Relaxed structures from a DFT study of one Re atom on free-standing monolayer h-BN with a four-atom hole (one B and its three neighbours)

They can include metastable forms and reference structures, such as a clean host or a free molecule. Learned potentials proposed many of the starting structures, and made any amorphous part.

A slab (B35N33Re, net moment 1 μB), relaxed in r2SCAN+rVV10:
69
Lattice="14.9964 0 0 -7.4982 12.9873 0 0 0 14" pbc="T T F"
B 1.19 2.01 6.849
N 1.22 3.495 6.827
N 3.732 3.573 6.844
B 2.469 4.268 6.826
N 2.497 5.736 6.822
N 4.995 5.773 6.842
B 1.254 6.465 6.837
B 3.748 6.494 6.826
N 1.273 7.923 6.841
N 3.779 7.956 6.822
N 6.269 7.968 6.845
B 2.526 8.667 6.836
B 5.035 8.714 6.825
N 5.081 10.182 6.826
B 6.352 10.951 6.848
N 2.488 1.365 6.851
N 4.989 1.424 6.883
N 7.476 1.441 6.933
B 3.738 2.127 6.863
B 6.232 2.16 6.902
N -1.261 3.539 6.942
N 6.23 3.606 6.893
B -0.011 4.26 6.87
B 4.979 4.322 6.858
B 7.477 4.341 6.918
N 0.006 5.723 6.86
N -2.495 5.754 6.925
N 7.489 5.788 6.893
N 9.988 5.791 6.934
B -3.744 6.491 6.92
B -1.237 6.464 6.885
B 6.245 6.513 6.858
B 8.743 6.509 6.903
N -3.741 7.94 6.895
N -1.23 7.916 6.875
N 8.759 7.954 6.883
B -2.479 8.642 6.884
B 0.023 8.644 6.862
B -4.991 8.674 6.886
B 7.525 8.685 6.864
N -4.992 10.131 6.878
N -2.478 10.088 6.881
N 0.027 10.093 6.874
N 2.544 10.12 6.859
N 7.559 10.149 6.851
B -3.722 10.806 6.881
B -1.226 10.812 6.884
B 1.281 10.826 6.884
B -6.206 10.917 6.865
B 3.803 10.865 6.869
N -3.772 12.244 6.877
N -1.249 12.255 6.894
N 1.266 12.27 6.924
N 3.802 12.309 6.941
B -5.06 12.902 6.865
B -2.51 12.972 6.885
B 0.004 12.983 6.919
B 10.018 0.016 6.972
B 12.549 0.092 7.022
N 9.951 1.458 7.036
B 13.693 2.072 7.022
B 8.712 2.175 6.98
N 8.722 3.622 6.97
N 11.21 3.639 7.037
B 12.493 4.302 6.973
B 9.969 4.354 6.98
B 11.161 2.214 7.1
Re 14.802 0.111 7.178
N 12.386 1.506 7.151

A slab (B35N33Re, net moment 1 μB), relaxed in r2SCAN+rVV10:
69
Lattice="14.9964 0 0 -7.4982 12.9873 0 0 0 14" pbc="T T F"
N -1.256 7.935 6.849
B -0.002 8.658 6.848
N -0.002 10.106 6.85
B 2.399 0.034 6.884
B 4.962 0.003 6.871
B 10.032 0.002 6.871
B 12.595 0.027 6.881
N 5.004 1.445 6.893
N 7.498 1.44 6.885
N 9.992 1.444 6.891
N 2.53 1.463 6.899
N 12.469 1.458 6.894
B 1.227 2.066 6.886
B 13.771 2.063 6.88
B 3.775 2.181 6.903
B 6.252 2.163 6.892
B 8.743 2.163 6.891
B 11.222 2.178 6.899
N -1.234 3.535 6.859
N 1.233 3.537 6.864
N 3.752 3.613 6.894
N 6.248 3.608 6.898
N 8.747 3.607 6.897
N 11.244 3.611 6.89
B -0.001 4.287 6.857
B 2.483 4.298 6.874
B 4.999 4.334 6.893
B 7.498 4.329 6.898
B 9.996 4.333 6.89
B 12.512 4.296 6.869
N -0.002 5.744 6.852
N -2.495 5.755 6.861
N 2.492 5.755 6.865
N 4.995 5.774 6.886
N 7.497 5.772 6.898
N 9.999 5.773 6.884
B -3.748 6.495 6.869
B -1.249 6.482 6.853
B 1.246 6.482 6.854
B 3.745 6.495 6.872
B 6.244 6.49 6.892
B 8.75 6.49 6.891
N 1.252 7.934 6.85
N 6.245 7.931 6.893
N 8.748 7.932 6.891
N -3.763 7.951 6.862
N 3.759 7.95 6.865
B 7.496 8.628 6.902
B -2.511 8.667 6.852
B 2.506 8.666 6.855
B 5.017 8.687 6.873
B 9.975 8.688 6.87
N -2.526 10.116 6.851
N 2.521 10.115 6.853
N 7.495 10.066 6.898
N -5.056 10.152 6.86
N 5.05 10.151 6.864
B -3.789 10.845 6.856
B -1.263 10.827 6.853
B 1.259 10.827 6.854
B 3.783 10.843 6.858
B 6.32 10.892 6.885
B 8.668 10.893 6.883
N -3.822 12.289 6.861
N -1.269 12.27 6.863
N 1.266 12.269 6.863
N 3.818 12.287 6.861
B -0.001 12.984 6.871
Re -7.491 12.986 7.152
